Relaxed structures: P-3m1 HfS2(0001) on I4/mcm KN3(100)

4 cells of HfS2(0001) on 1 of KN3(100), with [1-100] along [010]; the film is strained by −3.6% and −4.9% in the plane and +4.0% along its normal. The learned potential PET-MAD placed the film on the substrate, for up to three pairs of terminations. DFT then relaxed up to 6 Å on each side of the interface, with the rest of the substrate held and the rest of the film rigid, and the same atoms of each slab alone.

The interface (16 Hf, 12 K, 36 N and 32 S atoms), relaxed in r2SCAN+rVV10:
96
Lattice="6.0584 0 0 0 6.9073 0 0 0 53.76" pbc="T T F"
N 5.067 3.446 6.772
N 0.988 6.896 6.769
N 5.993 3.447 7.48
N 0.066 6.902 7.483
K 3.026 1.721 7.562
K 3.034 5.177 7.564
N 5.19 0.001 8.211
N 0.872 3.45 8.205
N 3.859 3.45 9.717
N 2.199 6.902 9.716
K 0 1.726 10.472
N 3.019 3.453 10.537
K 6.057 5.18 10.471
N 3.041 6.906 10.536
N 3.884 0.002 11.352
N 2.177 3.456 11.355
N 0.836 0 12.714
N 5.223 3.454 12.714
N 0 0 13.55
K 3.029 1.727 13.55
N 0 3.454 13.55
K 3.029 5.18 13.55
N 5.223 0 14.386
N 0.836 3.454 14.386
N 2.193 0 15.743
N 3.865 3.454 15.743
N 3.029 0 16.579
K 0 1.727 16.579
N 3.029 3.454 16.579
K 0 5.18 16.579
N 3.865 0 17.415
N 2.193 3.454 17.415
N 5.2 3.451 18.754
N 0.857 6.905 18.75
K 3.029 1.722 19.624
N 6.048 3.449 19.569
K 3.028 5.175 19.623
N 0.009 6.902 19.565
N 0.835 3.446 20.385
N 5.222 6.9 20.382
N 3.943 3.444 21.879
N 2.108 6.898 21.858
K 6.055 1.714 22.568
N 2.988 3.44 22.579
K 0.001 5.168 22.568
N 3.062 6.894 22.561
N 4.005 6.89 23.248
N 2.042 3.437 23.262
S 3.015 1.703 25.816
S 6.042 3.425 25.804
S 3.015 5.147 25.816
S 6.056 6.879 25.801
Hf 1.012 1.699 27.319
Hf 4.024 3.425 27.32
Hf 1.012 5.151 27.319
Hf 4.029 6.879 27.308
S 5.052 1.695 28.817
S 2.012 3.425 28.827
S 5.052 5.155 28.817
S 2.019 6.879 28.82
S 3.036 1.696 31.789
S 0.007 3.423 31.789
S 3.036 5.149 31.789
S 0.007 6.876 31.789
Hf 1.027 1.696 33.297
Hf 4.056 3.423 33.297
Hf 1.027 5.15 33.297
Hf 4.056 6.877 33.297
S 5.07 1.697 34.805
S 2.041 3.424 34.805
S 5.07 5.151 34.805
S 2.041 6.878 34.805
S 3.036 1.696 37.91
S 0.007 3.423 37.91
S 3.036 5.149 37.91
S 0.007 6.876 37.91
Hf 1.027 1.696 39.418
Hf 4.056 3.423 39.418
Hf 1.027 5.15 39.418
Hf 4.056 6.877 39.418
S 5.07 1.697 40.926
S 2.041 3.424 40.926
S 5.07 5.151 40.926
S 2.041 6.878 40.926
S 3.058 1.696 43.973
S 0.028 3.423 43.973
S 3.058 5.149 43.973
S 0.028 6.876 43.973
Hf 1.047 1.69 45.476
Hf 4.076 3.416 45.476
Hf 1.047 5.143 45.476
Hf 4.076 6.87 45.476
S 5.092 1.696 46.984
S 2.063 3.423 46.984
S 5.092 5.15 46.984
S 2.063 6.877 46.984

The strained slab of P-3m1 HfS2(0001) alone (16 Hf and 32 S atoms), relaxed in r2SCAN+rVV10:
48
Lattice="6.0584 0 0 0 6.9073 0 0 0 34.56" pbc="T T F"
S 3.014 1.696 6.657
S 6.042 3.425 6.657
S 3.013 5.151 6.658
S 6.043 6.876 6.658
Hf 1.004 1.693 8.165
Hf 4.033 3.421 8.166
Hf 1.005 5.148 8.169
Hf 4.033 6.875 8.165
S 5.05 1.698 9.669
S 2.019 3.424 9.669
S 5.049 5.151 9.67
S 2.022 6.879 9.671
S 3.024 1.693 12.709
S 6.053 3.42 12.709
S 3.024 5.146 12.709
S 6.053 6.873 12.709
Hf 1.015 1.693 14.216
Hf 4.044 3.42 14.216
Hf 1.015 5.147 14.216
Hf 4.044 6.873 14.216
S 5.058 1.694 15.725
S 2.029 3.421 15.725
S 5.058 5.148 15.725
S 2.029 6.874 15.725
S 3.024 1.693 18.829
S 6.053 3.42 18.829
S 3.024 5.146 18.829
S 6.053 6.873 18.829
Hf 1.015 1.693 20.337
Hf 4.044 3.42 20.337
Hf 1.015 5.147 20.337
Hf 4.044 6.873 20.337
S 5.058 1.694 21.845
S 2.029 3.421 21.845
S 5.058 5.148 21.845
S 2.029 6.874 21.845
S 3.045 1.693 24.892
S 0.016 3.42 24.892
S 3.045 5.146 24.892
S 0.016 6.873 24.892
Hf 1.034 1.686 26.395
Hf 4.064 3.413 26.395
Hf 1.034 5.14 26.395
Hf 4.064 6.867 26.395
S 5.08 1.693 27.904
S 2.05 3.42 27.904
S 5.08 5.147 27.904
S 2.05 6.873 27.904
